Relaxed structures from a DFT study of the etch step (*O)3SiF + CF4(g) → (*O)2SiF2 + *OCF3 (CF4 breaking the Si-O back bond) on α-cristobalite SiO2(101) with 4.9 single silanols per nm²

They can include metastable forms, forms that only their symmetry keeps from distorting, and reference structures, such as a clean host or a free molecule. Many lattices were held, and may come from another functional. Learned potentials proposed many of the starting structures, and made any amorphous part.

A slab (1 C, 5 F, 15 H, 63 O and 32 Si atoms), relaxed in r2SCAN+rVV10 with the first 40 atoms held:
116
Lattice="12.8567 0 0 -2.0524 12.6918 0 0 0 25" pbc="T T F"
H 7.08 2.814 6
H 3.353 5.987 6
H -0.375 9.16 6
H 8.755 12.333 6
H 1.73 0.184 6.474
H 10.859 3.357 6.474
H 7.132 6.53 6.474
H 3.405 9.703 6.474
O 5.86 1.102 7.332
O 2.133 4.275 7.332
O 11.262 7.448 7.332
O 7.535 10.621 7.332
Si 6.589 2.542 7.355
Si 2.862 5.715 7.355
Si -0.866 8.888 7.355
Si 8.264 12.061 7.355
Si 2.254 0.295 7.843
O 9.267 0.518 7.774
Si 11.383 3.467 7.843
O 5.539 3.691 7.774
Si 7.656 6.64 7.843
O 1.812 6.864 7.774
Si 3.929 9.813 7.843
O 10.941 10.037 7.774
O 0 2.816 7.898
O 9.129 5.989 7.898
O 5.402 9.162 7.898
O 1.675 12.335 7.898
Si 5.232 0.017 8.345
O 2.383 1.84 8.29
Si 1.505 3.19 8.345
O 11.512 5.013 8.29
Si 10.634 6.363 8.345
O 7.785 8.186 8.29
Si 6.907 9.536 8.345
O 4.058 11.358 8.29
O 7.806 2.577 8.414
O 4.078 5.75 8.414
O 0.351 8.923 8.414
O 9.481 12.096 8.414
Si 10.778 11.239 8.846
Si 9.109 1.721 8.85
O 10.41 2.677 8.865
Si 5.378 4.892 8.855
O 6.68 5.849 8.865
Si 1.647 8.065 8.852
O 2.953 9.019 8.868
O -0.771 12.19 8.867
O 5.257 0.628 9.841
O 1.547 3.84 9.818
O 10.651 7.012 9.821
O 6.925 10.15 9.84
O 1.418 7.5 10.347
O 10.551 10.662 10.334
O 8.941 1.144 10.35
O 5.193 4.312 10.352
O 0.142 2.117 11.201
O 9.201 5.338 11.217
Si 4.623 0.373 11.3
Si 0.885 3.555 11.255
Si 9.993 6.753 11.271
O 5.467 8.509 11.301
Si 6.302 9.897 11.304
O 1.806 11.638 11.305
O 3.597 1.568 11.648
O -0.164 4.728 11.602
O 8.984 7.955 11.639
O 5.295 11.118 11.66
Si 11.087 10.842 11.847
Si 9.458 1.375 11.87
Si 5.683 4.503 11.887
Si 1.927 7.64 11.876
O 3.403 7.01 12.022
O -0.307 10.17 11.986
O 10.923 0.746 12.11
O 7.155 3.881 12.111
O 9.565 2.939 12.24
O -1.606 12.4 12.244
O 5.788 6.063 12.289
O 2.052 9.192 12.337
O 5.8 0.399 12.413
Si 12.478 1.092 12.352
O 2.045 3.582 12.382
Si 8.695 4.299 12.36
O 11.171 6.738 12.378
Si 4.925 7.421 12.38
O 7.459 9.9 12.426
Si 1.209 10.572 12.364
Si -0.386 5.855 12.747
Si 5.106 12.292 12.746
O 8.409 0.602 12.83
Si 3.361 2.724 12.762
O 4.64 3.706 12.833
O 0.9 6.837 12.833
Si 8.806 9.076 12.806
O 10.062 10.094 12.836
O -0.147 1.79 13.808
O 8.858 4.98 13.821
O 1.342 11.304 13.815
O 5.124 7.978 13.892
H 0.762 1.762 14.144
H 4.872 8.881 14.103
O 2.986 2.049 14.196
O -0.729 5.141 14.167
H 9.756 5.109 14.156
F 4.938 11.615 14.167
H -0.432 4.231 14.29
O 8.717 8.429 14.28
H 8.06 7.743 14.435
H 3.503 1.284 14.471
H 1.152 10.786 14.601
F 6 1.85 14.947
F 8.02 2.519 15.324
F 6.392 3.95 15.31
C 6.749 2.719 15.626
F 6.564 2.524 16.924

A slab (1 C, 5 F, 15 H, 63 O and 32 Si atoms), relaxed in r2SCAN+rVV10 with the first 40 atoms held:
116
Lattice="12.8567 0 0 -2.0524 12.6918 0 0 0 25" pbc="T T F"
H 7.08 2.814 6
H 3.353 5.987 6
H -0.375 9.16 6
H 8.755 12.333 6
H 1.73 0.184 6.474
H 10.859 3.357 6.474
H 7.132 6.53 6.474
H 3.405 9.703 6.474
O 5.86 1.102 7.332
O 2.133 4.275 7.332
O 11.262 7.448 7.332
O 7.535 10.621 7.332
Si 6.589 2.542 7.355
Si 2.862 5.715 7.355
Si -0.866 8.888 7.355
Si 8.264 12.061 7.355
Si 2.254 0.295 7.843
O 9.267 0.518 7.774
Si 11.383 3.467 7.843
O 5.539 3.691 7.774
Si 7.656 6.64 7.843
O 1.812 6.864 7.774
Si 3.929 9.813 7.843
O 10.941 10.037 7.774
O 0 2.816 7.898
O 9.129 5.989 7.898
O 5.402 9.162 7.898
O 1.675 12.335 7.898
Si 5.232 0.017 8.345
O 2.383 1.84 8.29
Si 1.505 3.19 8.345
O 11.512 5.013 8.29
Si 10.634 6.363 8.345
O 7.785 8.186 8.29
Si 6.907 9.536 8.345
O 4.058 11.358 8.29
O 7.806 2.577 8.414
O 4.078 5.75 8.414
O 0.351 8.923 8.414
O 9.481 12.096 8.414
Si 10.773 11.239 8.847
Si 9.104 1.716 8.856
O 10.412 2.664 8.858
Si 5.374 4.892 8.851
O 6.677 5.847 8.862
Si 1.645 8.058 8.852
O 2.95 9.019 8.87
O -0.77 12.182 8.866
O 1.616 3.924 9.773
O 10.708 7.057 9.798
O 6.924 10.138 9.849
O 5.248 0.564 9.876
O 5.175 4.29 10.337
O 1.421 7.441 10.328
O 10.478 10.704 10.338
O 8.956 1.165 10.386
O 0.395 2.127 11.126
Si 1.016 3.614 11.226
O 9.016 5.641 11.164
Si 10.026 6.896 11.245
Si 4.55 0.299 11.308
O 5.465 8.507 11.328
Si 6.315 9.886 11.318
O 1.663 11.602 11.267
O -0.121 4.69 11.59
O 9.176 8.205 11.607
O 3.613 1.562 11.655
Si 9.676 1.659 11.748
O 5.359 11.149 11.683
O 9.795 3.262 11.781
Si 5.745 4.474 11.843
Si 11.04 10.891 11.84
Si 1.9 7.599 11.865
O -0.428 10.079 11.929
O 11.094 0.944 11.975
O 7.238 3.876 11.967
O 3.397 7.026 12.037
Si 8.739 4.428 12.195
O 5.806 6.037 12.239
O -1.502 12.435 12.19
Si 12.66 1.165 12.286
O 2.193 3.692 12.332
O 1.92 9.154 12.286
Si 1.07 10.519 12.324
O 11.173 6.685 12.36
Si 4.934 7.386 12.385
O 5.644 0.164 12.519
O 7.434 9.896 12.47
Si 3.437 2.748 12.748
Si -0.39 5.801 12.739
O 4.777 3.639 12.839
O 0.9 6.777 12.834
Si 8.838 9.192 12.846
O 9.995 10.317 12.921
O 8.742 1.219 13.044
Si 4.553 11.652 12.966
F 3.753 10.405 13.546
O 0.032 1.872 13.733
O 8.902 4.895 13.732
O 1.114 11.272 13.77
O 5.163 7.882 13.912
H 0.941 1.847 14.078
H 9.795 4.974 14.094
O -0.754 5.067 14.142
O 2.995 2.099 14.179
H -0.466 4.15 14.248
H 4.697 8.679 14.187
F 5.392 12.019 14.232
C 9.201 1.338 14.308
O 8.78 8.459 14.278
F 10.115 2.334 14.426
H 3.451 1.298 14.459
H 8.035 7.879 14.467
H 0.941 10.74 14.551
F 9.811 0.224 14.728
F 8.204 1.627 15.138

A slab (1 C, 5 F, 15 H, 63 O and 32 Si atoms), relaxed in r2SCAN+rVV10 with the first 40 atoms held:
116
Lattice="12.8567 0 0 -2.0524 12.6918 0 0 0 25" pbc="T T F"
H 7.08 2.814 6
H 3.353 5.987 6
H -0.375 9.16 6
H 8.755 12.333 6
H 1.73 0.184 6.474
H 10.859 3.357 6.474
H 7.132 6.53 6.474
H 3.405 9.703 6.474
O 5.86 1.102 7.332
O 2.133 4.275 7.332
O 11.262 7.448 7.332
O 7.535 10.621 7.332
Si 6.589 2.542 7.355
Si 2.862 5.715 7.355
Si -0.866 8.888 7.355
Si 8.264 12.061 7.355
Si 2.254 0.295 7.843
O 9.267 0.518 7.774
Si 11.383 3.467 7.843
O 5.539 3.691 7.774
Si 7.656 6.64 7.843
O 1.812 6.864 7.774
Si 3.929 9.813 7.843
O 10.941 10.037 7.774
O 0 2.816 7.898
O 9.129 5.989 7.898
O 5.402 9.162 7.898
O 1.675 12.335 7.898
Si 5.232 0.017 8.345
O 2.383 1.84 8.29
Si 1.505 3.19 8.345
O 11.512 5.013 8.29
Si 10.634 6.363 8.345
O 7.785 8.186 8.29
Si 6.907 9.536 8.345
O 4.058 11.358 8.29
O 7.806 2.577 8.414
O 4.078 5.75 8.414
O 0.351 8.923 8.414
O 9.481 12.096 8.414
Si 9.109 1.722 8.848
O 10.41 2.678 8.865
Si 5.378 4.891 8.854
O 6.68 5.848 8.865
Si 1.65 8.066 8.855
O 2.954 9.02 8.867
Si 10.777 11.238 8.851
O -0.772 12.189 8.867
O 5.26 0.634 9.836
O 1.536 3.836 9.821
O 10.669 7.012 9.819
O 6.899 10.16 9.836
O 8.937 1.152 10.349
O 5.19 4.3 10.347
O 10.544 10.669 10.344
O 1.447 7.505 10.357
O 0.12 2.133 11.223
O 9.173 5.357 11.198
Si 9.979 6.761 11.249
Si 4.591 0.391 11.28
Si 0.871 3.569 11.261
O 5.463 8.523 11.315
Si 6.263 9.929 11.301
O 1.749 11.669 11.268
O 3.574 1.603 11.602
O -0.173 4.754 11.597
O 8.972 7.975 11.579
O 5.263 11.152 11.657
Si 9.433 1.395 11.872
Si 5.667 4.512 11.882
Si 1.919 7.676 11.899
Si 11.056 10.848 11.869
O -0.33 10.206 12.023
O 10.892 0.766 12.134
O 7.144 3.906 12.127
O 3.388 7.053 12.115
O 9.553 2.963 12.234
O 5.776 6.078 12.247
O 2.032 9.234 12.33
O -1.655 12.407 12.272
O 5.75 0.418 12.414
Si 12.448 1.11 12.374
O 2.032 3.604 12.388
Si 8.684 4.319 12.351
O 11.131 6.749 12.386
Si 4.925 7.443 12.408
O 7.443 9.954 12.404
Si 1.192 10.612 12.367
Si 3.347 2.731 12.746
Si -0.408 5.88 12.741
Si 5.065 12.323 12.749
O 8.363 0.645 12.824
O 4.624 3.718 12.834
O 0.862 6.875 12.828
Si 8.753 9.073 12.754
O 10.028 10.067 12.842
O -0.172 1.81 13.827
O 8.91 5.022 13.806
O 1.339 11.34 13.818
O 5.061 8.04 13.907
H 0.736 1.77 14.164
O 2.987 2.006 14.161
H 9.814 4.97 14.154
O -0.762 5.157 14.158
H 8.717 7.405 14.246
H 5.949 8.223 14.24
O 8.433 8.324 14.159
F 4.898 11.683 14.181
H 3.382 1.141 14.326
H -0.401 4.275 14.308
H 1.797 10.851 14.508
F 2.35 7.633 15.291
F 3.077 9.653 15.591
C 2.818 8.484 16.186
F 3.922 8.017 16.732
F 1.905 8.682 17.128

A slab (1 C, 5 F, 15 H, 63 O and 32 Si atoms), relaxed in r2SCAN+rVV10 with the first 40 atoms held:
116
Lattice="12.8567 0 0 -2.0524 12.6918 0 0 0 25" pbc="T T F"
H 7.08 2.814 6
H 3.353 5.987 6
H -0.375 9.16 6
H 8.755 12.333 6
H 1.73 0.184 6.474
H 10.859 3.357 6.474
H 7.132 6.53 6.474
H 3.405 9.703 6.474
O 5.86 1.102 7.332
O 2.133 4.275 7.332
O 11.262 7.448 7.332
O 7.535 10.621 7.332
Si 6.589 2.542 7.355
Si 2.862 5.715 7.355
Si -0.866 8.888 7.355
Si 8.264 12.061 7.355
Si 2.254 0.295 7.843
O 9.267 0.518 7.774
Si 11.383 3.467 7.843
O 5.539 3.691 7.774
Si 7.656 6.64 7.843
O 1.812 6.864 7.774
Si 3.929 9.813 7.843
O 10.941 10.037 7.774
O 0 2.816 7.898
O 9.129 5.989 7.898
O 5.402 9.162 7.898
O 1.675 12.335 7.898
Si 5.232 0.017 8.345
O 2.383 1.84 8.29
Si 1.505 3.19 8.345
O 11.512 5.013 8.29
Si 10.634 6.363 8.345
O 7.785 8.186 8.29
Si 6.907 9.536 8.345
O 4.058 11.358 8.29
O 7.806 2.577 8.414
O 4.078 5.75 8.414
O 0.351 8.923 8.414
O 9.481 12.096 8.414
Si 9.109 1.722 8.848
O 10.41 2.678 8.865
Si 5.379 4.891 8.854
O 6.68 5.848 8.865
Si 1.649 8.065 8.854
O 2.953 9.02 8.867
Si 10.777 11.238 8.851
O -0.772 12.189 8.867
O 5.253 0.633 9.837
O 1.537 3.837 9.82
O 10.668 7.013 9.818
O 6.901 10.164 9.835
O 8.94 1.152 10.349
O 5.196 4.301 10.348
O 10.545 10.667 10.343
O 1.441 7.497 10.353
O 0.134 2.128 11.224
O 9.188 5.35 11.203
Si 4.594 0.392 11.287
Si 0.876 3.567 11.262
Si 9.987 6.759 11.252
O 5.471 8.519 11.306
Si 6.269 9.926 11.301
O 1.749 11.672 11.282
O 3.58 1.604 11.619
O -0.172 4.748 11.6
O 8.974 7.966 11.588
O 5.268 11.145 11.666
Si 9.443 1.391 11.871
Si 5.678 4.516 11.882
Si 1.926 7.665 11.89
Si 11.062 10.841 11.867
O -0.326 10.192 12.018
O 10.903 0.761 12.126
O 7.153 3.904 12.127
O 3.397 7.043 12.091
O 9.563 2.957 12.239
O 5.791 6.081 12.246
O 2.036 9.223 12.319
O -1.646 12.399 12.272
O 5.761 0.417 12.41
Si 12.459 1.103 12.372
O 2.038 3.609 12.387
Si 8.694 4.314 12.355
O 11.144 6.754 12.382
Si 4.93 7.442 12.4
O 7.45 9.95 12.403
Si 1.195 10.6 12.366
Si -0.401 5.878 12.741
Si 5.074 12.323 12.75
O 8.377 0.637 12.822
Si 3.354 2.742 12.753
O 4.633 3.727 12.834
O 0.878 6.864 12.832
Si 8.758 9.068 12.759
O 10.035 10.061 12.843
O -0.166 1.801 13.827
O 8.919 5.015 13.812
O 1.35 11.322 13.819
O 5.044 8.045 13.896
H 0.742 1.765 14.165
O 2.992 2.043 14.178
H 9.827 4.976 14.151
O -0.766 5.159 14.158
H 5.923 8.24 14.243
O 8.44 8.33 14.17
F 4.912 11.699 14.191
H -0.398 4.282 14.318
H 8.697 7.404 14.257
H 3.441 1.219 14.403
H 1.664 10.789 14.554
F 6.37 2.011 14.895
F 5.04 0.575 15.822
C 5.983 1.493 16.05
F 7.009 0.923 16.653
F 5.482 2.445 16.818

A slab (1 C, 5 F, 15 H, 63 O and 32 Si atoms), relaxed in r2SCAN+rVV10 with the first 40 atoms held:
116
Lattice="12.8567 0 0 -2.0524 12.6918 0 0 0 25" pbc="T T F"
H 7.08 2.814 6
H 3.353 5.987 6
H -0.375 9.16 6
H 8.755 12.333 6
H 1.73 0.184 6.474
H 10.859 3.357 6.474
H 7.132 6.53 6.474
H 3.405 9.703 6.474
O 5.86 1.102 7.332
O 2.133 4.275 7.332
O 11.262 7.448 7.332
O 7.535 10.621 7.332
Si 6.589 2.542 7.355
Si 2.862 5.715 7.355
Si -0.866 8.888 7.355
Si 8.264 12.061 7.355
Si 2.254 0.295 7.843
O 9.267 0.518 7.774
Si 11.383 3.467 7.843
O 5.539 3.691 7.774
Si 7.656 6.64 7.843
O 1.812 6.864 7.774
Si 3.929 9.813 7.843
O 10.941 10.037 7.774
O 0 2.816 7.898
O 9.129 5.989 7.898
O 5.402 9.162 7.898
O 1.675 12.335 7.898
Si 5.232 0.017 8.345
O 2.383 1.84 8.29
Si 1.505 3.19 8.345
O 11.512 5.013 8.29
Si 10.634 6.363 8.345
O 7.785 8.186 8.29
Si 6.907 9.536 8.345
O 4.058 11.358 8.29
O 7.806 2.577 8.414
O 4.078 5.75 8.414
O 0.351 8.923 8.414
O 9.481 12.096 8.414
Si 9.109 1.721 8.85
Si 10.778 11.239 8.847
O 10.409 2.677 8.865
Si 5.377 4.892 8.855
O 6.68 5.847 8.866
Si 1.648 8.065 8.85
O 2.953 9.02 8.868
O -0.771 12.189 8.866
O 5.266 0.627 9.841
O 1.55 3.844 9.817
O 10.647 7.005 9.825
O 6.924 10.156 9.837
O 8.942 1.136 10.347
O 1.428 7.492 10.344
O 10.553 10.665 10.336
O 5.175 4.315 10.351
O 0.147 2.131 11.205
Si 4.632 0.388 11.301
Si 0.893 3.567 11.258
O 9.204 5.353 11.256
Si 9.999 6.763 11.283
O 5.478 8.514 11.303
Si 6.303 9.908 11.302
O 1.803 11.661 11.316
O 3.61 1.59 11.634
O -0.151 4.745 11.605
O 8.998 7.975 11.644
O 5.291 11.124 11.658
Si 11.096 10.85 11.848
Si 9.465 1.374 11.864
Si 5.683 4.5 11.881
Si 1.94 7.65 11.87
O 3.415 7.02 12.029
O -0.299 10.176 11.984
O 10.931 0.746 12.101
O 7.154 3.867 12.069
O 9.57 2.939 12.224
O -1.594 12.411 12.238
O 5.801 6.061 12.28
O 2.069 9.207 12.306
O 5.806 0.417 12.419
Si 12.483 1.099 12.35
O 2.055 3.595 12.383
Si 8.684 4.286 12.367
O 11.181 6.752 12.387
Si 4.942 7.42 12.378
O 7.465 9.922 12.419
Si 1.217 10.578 12.364
Si 5.111 12.3 12.745
O 8.42 0.602 12.83
Si 3.368 2.732 12.76
O 4.646 3.715 12.846
Si -0.373 5.871 12.752
O 0.907 6.861 12.833
Si 8.809 9.098 12.806
O 10.071 10.108 12.842
O -0.151 1.793 13.809
O 1.354 11.281 13.829
O 8.797 4.916 13.854
O 5.159 7.974 13.891
H 0.756 1.765 14.149
H 4.862 8.862 14.111
O 2.994 2.028 14.183
H 9.679 5.1 14.202
O -0.691 5.159 14.178
F 4.938 11.623 14.165
H -0.413 4.242 14.289
O 8.699 8.457 14.282
H 3.451 1.208 14.403
H 7.952 7.878 14.464
H 1.24 10.722 14.603
F 2.885 6.123 14.998
F 2.406 8.234 15.155
C 2.56 7.092 15.833
F 1.424 6.798 16.441
F 3.519 7.252 16.73

A slab (1 C, 5 F, 15 H, 63 O and 32 Si atoms), relaxed in r2SCAN+rVV10 with the first 40 atoms held:
116
Lattice="12.8567 0 0 -2.0524 12.6918 0 0 0 25" pbc="T T F"
H 7.08 2.814 6
H 3.353 5.987 6
H -0.375 9.16 6
H 8.755 12.333 6
H 1.73 0.184 6.474
H 10.859 3.357 6.474
H 7.132 6.53 6.474
H 3.405 9.703 6.474
O 5.86 1.102 7.332
O 2.133 4.275 7.332
O 11.262 7.448 7.332
O 7.535 10.621 7.332
Si 6.589 2.542 7.355
Si 2.862 5.715 7.355
Si -0.866 8.888 7.355
Si 8.264 12.061 7.355
Si 2.254 0.295 7.843
O 9.267 0.518 7.774
Si 11.383 3.467 7.843
O 5.539 3.691 7.774
Si 7.656 6.64 7.843
O 1.812 6.864 7.774
Si 3.929 9.813 7.843
O 10.941 10.037 7.774
O 0 2.816 7.898
O 9.129 5.989 7.898
O 5.402 9.162 7.898
O 1.675 12.335 7.898
Si 5.232 0.017 8.345
O 2.383 1.84 8.29
Si 1.505 3.19 8.345
O 11.512 5.013 8.29
Si 10.634 6.363 8.345
O 7.785 8.186 8.29
Si 6.907 9.536 8.345
O 4.058 11.358 8.29
O 7.806 2.577 8.414
O 4.078 5.75 8.414
O 0.351 8.923 8.414
O 9.481 12.096 8.414
Si 9.109 1.72 8.849
Si 10.778 11.239 8.846
O 10.409 2.678 8.865
Si 5.377 4.892 8.854
O 6.68 5.848 8.866
Si 1.648 8.065 8.853
O 2.954 9.019 8.868
O -0.771 12.189 8.867
O 5.264 0.626 9.842
O 1.552 3.845 9.816
O 10.649 7.006 9.825
O 6.921 10.156 9.837
O 8.943 1.13 10.343
O 5.178 4.311 10.348
O 10.552 10.663 10.335
O 1.428 7.5 10.35
O 0.164 2.114 11.199
Si 4.641 0.369 11.304
Si 0.901 3.555 11.257
O 9.234 5.342 11.269
Si 10.017 6.759 11.288
O 5.499 8.496 11.304
Si 6.31 9.897 11.305
O 1.838 11.628 11.315
O -0.151 4.723 11.612
O 3.603 1.554 11.65
O 9.007 7.961 11.656
O 5.288 11.101 11.675
Si -1.752 10.841 11.844
Si 9.477 1.356 11.858
Si 5.698 4.487 11.874
Si 1.947 7.634 11.877
O 7.173 3.864 12.048
O 3.426 7.01 12.016
O -0.29 10.164 11.968
O 10.944 0.729 12.084
O 9.584 2.92 12.225
O -1.58 12.398 12.242
Si 12.494 1.086 12.343
O 5.807 6.044 12.288
O 2.066 9.184 12.346
O 5.821 0.411 12.416
O 2.069 3.582 12.376
Si 8.703 4.269 12.367
O 11.208 6.758 12.381
Si 4.951 7.406 12.378
O 7.479 9.919 12.415
Si 1.222 10.563 12.365
O 8.439 0.577 12.824
Si 3.377 2.715 12.76
O 4.668 3.682 12.832
Si -0.365 5.854 12.756
O 0.932 6.822 12.839
Si 8.819 9.092 12.81
O 10.085 10.096 12.844
Si 5.119 12.289 12.752
O -0.149 1.785 13.801
O 1.336 11.294 13.819
O 8.814 4.879 13.864
O 5.159 7.958 13.892
H 0.756 1.756 14.148
H 4.859 8.844 14.117
O 3.003 2.046 14.197
O -0.715 5.144 14.175
H 9.7 5.062 14.206
F 4.944 11.632 14.181
H -0.426 4.231 14.296
O 8.701 8.459 14.29
H 3.498 1.264 14.465
H 7.953 7.882 14.471
H 1.11 10.779 14.598
F 6.936 2.446 14.663
F 6.185 4.375 15.311
C 6.529 3.162 15.703
F 5.479 2.561 16.255
F 7.505 3.24 16.594

A slab (1 C, 5 F, 15 H, 63 O and 32 Si atoms), relaxed in r2SCAN+rVV10 with the first 40 atoms held:
116
Lattice="12.8567 0 0 -2.0524 12.6918 0 0 0 25" pbc="T T F"
H 7.08 2.814 6
H 3.353 5.987 6
H -0.375 9.16 6
H 8.755 12.333 6
H 1.73 0.184 6.474
H 10.859 3.357 6.474
H 7.132 6.53 6.474
H 3.405 9.703 6.474
O 5.86 1.102 7.332
O 2.133 4.275 7.332
O 11.262 7.448 7.332
O 7.535 10.621 7.332
Si 6.589 2.542 7.355
Si 2.862 5.715 7.355
Si -0.866 8.888 7.355
Si 8.264 12.061 7.355
Si 2.254 0.295 7.843
O 9.267 0.518 7.774
Si 11.383 3.467 7.843
O 5.539 3.691 7.774
Si 7.656 6.64 7.843
O 1.812 6.864 7.774
Si 3.929 9.813 7.843
O 10.941 10.037 7.774
O 0 2.816 7.898
O 9.129 5.989 7.898
O 5.402 9.162 7.898
O 1.675 12.335 7.898
Si 5.232 0.017 8.345
O 2.383 1.84 8.29
Si 1.505 3.19 8.345
O 11.512 5.013 8.29
Si 10.634 6.363 8.345
O 7.785 8.186 8.29
Si 6.907 9.536 8.345
O 4.058 11.358 8.29
O 7.806 2.577 8.414
O 4.078 5.75 8.414
O 0.351 8.923 8.414
O 9.481 12.096 8.414
Si 9.104 1.718 8.856
O 10.413 2.665 8.86
Si 5.374 4.89 8.854
O 6.678 5.843 8.861
Si 1.648 8.059 8.857
O 2.952 9.02 8.869
Si 10.771 11.238 8.853
O -0.77 12.18 8.867
O 1.605 3.908 9.782
O 10.738 7.071 9.785
O 6.887 10.16 9.838
O 5.254 0.567 9.872
O 5.182 4.286 10.344
O 1.452 7.454 10.344
O 10.454 10.722 10.349
O 8.947 1.193 10.396
O 9.017 5.636 11.09
O 0.387 2.113 11.165
Si 1.017 3.6 11.24
Si 10.024 6.895 11.208
O 5.603 8.326 11.228
O 1.677 11.574 11.249
Si 4.563 0.27 11.301
Si 6.262 9.803 11.28
O 9.142 8.19 11.545
O -0.113 4.687 11.604
O 3.592 1.507 11.651
O 5.115 10.882 11.669
Si 9.653 1.688 11.765
O 9.807 3.29 11.817
Si 5.736 4.423 11.862
Si 1.913 7.624 11.89
O -0.45 10.107 11.919
Si 10.998 10.882 11.863
O 11.059 0.963 12.01
O 7.253 3.875 11.977
O 3.414 7.073 12.097
Si 8.743 4.465 12.167
Si 12.625 1.171 12.327
O 2.212 3.674 12.33
O 5.769 5.961 12.329
O 11.158 6.696 12.341
O 1.909 9.176 12.313
Si 1.045 10.532 12.334
O -1.572 12.422 12.26
Si 4.973 7.362 12.386
O 7.398 9.942 12.414
O 5.683 0.152 12.492
Si 3.426 2.687 12.748
Si -0.397 5.816 12.73
O 4.791 3.541 12.837
O 0.893 6.786 12.831
Si 8.763 9.161 12.78
O 9.953 10.248 12.921
O 8.69 1.27 13.043
Si 4.494 11.57 12.971
O 8.953 5.068 13.664
O -0.02 1.899 13.768
O 5.148 8.059 13.835
F 3.551 10.578 13.765
O 0.99 11.261 13.794
H 0.884 1.871 14.124
H 9.823 4.923 14.065
O -0.795 5.092 14.133
O 8.458 8.315 14.13
F 5.561 11.88 14.067
O 2.966 2.025 14.167
H 8.787 7.409 14.191
H 6.042 8.136 14.192
H 3.267 1.124 14.338
C 9.103 1.386 14.319
H -0.48 4.188 14.264
H 1.653 10.947 14.417
F 9.909 2.467 14.496
F 9.812 0.33 14.728
F 8.057 1.546 15.125

A slab (1 C, 5 F, 15 H, 63 O and 32 Si atoms), relaxed in r2SCAN+rVV10 with the first 40 atoms held:
116
Lattice="12.8567 0 0 -2.0524 12.6918 0 0 0 25" pbc="T T F"
H 7.08 2.814 6
H 3.353 5.987 6
H -0.375 9.16 6
H 8.755 12.333 6
H 1.73 0.184 6.474
H 10.859 3.357 6.474
H 7.132 6.53 6.474
H 3.405 9.703 6.474
O 5.86 1.102 7.332
O 2.133 4.275 7.332
O 11.262 7.448 7.332
O 7.535 10.621 7.332
Si 6.589 2.542 7.355
Si 2.862 5.715 7.355
Si -0.866 8.888 7.355
Si 8.264 12.061 7.355
Si 2.254 0.295 7.843
O 9.267 0.518 7.774
Si 11.383 3.467 7.843
O 5.539 3.691 7.774
Si 7.656 6.64 7.843
O 1.812 6.864 7.774
Si 3.929 9.813 7.843
O 10.941 10.037 7.774
O 0 2.816 7.898
O 9.129 5.989 7.898
O 5.402 9.162 7.898
O 1.675 12.335 7.898
Si 5.232 0.017 8.345
O 2.383 1.84 8.29
Si 1.505 3.19 8.345
O 11.512 5.013 8.29
Si 10.634 6.363 8.345
O 7.785 8.186 8.29
Si 6.907 9.536 8.345
O 4.058 11.358 8.29
O 7.806 2.577 8.414
O 4.078 5.75 8.414
O 0.351 8.923 8.414
O 9.481 12.096 8.414
Si 10.77 11.235 8.849
Si 9.101 1.716 8.85
O 10.412 2.661 8.861
Si 5.377 4.892 8.853
O 6.68 5.847 8.86
Si 1.649 8.059 8.855
O 2.951 9.022 8.868
O -0.774 12.182 8.87
O 1.595 3.886 9.795
O 10.749 7.084 9.78
O 6.898 10.182 9.829
O 5.231 0.579 9.87
O 5.211 4.292 10.346
O 1.471 7.432 10.333
O 10.45 10.682 10.331
O 8.931 1.171 10.383
O 9.11 5.582 11.086
Si 10.058 6.881 11.21
O 5.637 8.355 11.219
Si 4.59 0.324 11.335
O 0.434 2.126 11.275
Si 1.065 3.613 11.284
Si 6.293 9.83 11.28
O 1.72 11.62 11.347
O 9.126 8.135 11.565
O 3.629 1.563 11.706
Si 9.687 1.631 11.731
O -0.066 4.701 11.652
O 5.152 10.904 11.689
O 9.864 3.226 11.81
Si 5.804 4.446 11.849
O -0.391 10.062 11.825
Si 11.049 10.82 11.824
O 11.084 0.864 11.909
Si 1.977 7.626 11.863
O 7.312 3.867 11.953
O 3.472 7.048 12.055
Si 8.813 4.416 12.16
O 1.998 9.184 12.244
O -1.537 12.364 12.216
Si 12.634 1.092 12.31
O 5.865 5.993 12.29
O 11.206 6.725 12.337
Si 1.075 10.502 12.343
O 2.27 3.708 12.351
Si 5.023 7.368 12.363
O 7.45 9.967 12.397
O 5.774 0.23 12.467
Si -0.341 5.867 12.741
Si 3.503 2.75 12.812
O 0.958 6.819 12.833
Si 8.787 9.149 12.776
O 4.866 3.605 12.853
O 10.024 10.185 12.905
O 8.763 1.215 13.045
Si 4.516 11.619 12.97
O 9.031 4.987 13.667
F 3.503 10.677 13.74
O -0.017 1.746 13.794
O 5.166 8.06 13.818
O 0.856 11.076 13.842
H 9.923 4.899 14.035
O 8.448 8.348 14.147
F 5.573 11.869 14.095
O -0.759 5.204 14.172
H 6.054 8.14 14.19
C 9.218 1.299 14.299
O 3.249 2.17 14.298
H 8.828 7.471 14.271
H 2.407 1.725 14.442
H 1.628 11.098 14.413
H 12.325 1.362 14.512
F 10.061 2.363 14.474
H -0.246 4.445 14.468
F 9.947 0.223 14.658
F 8.224 1.454 15.159
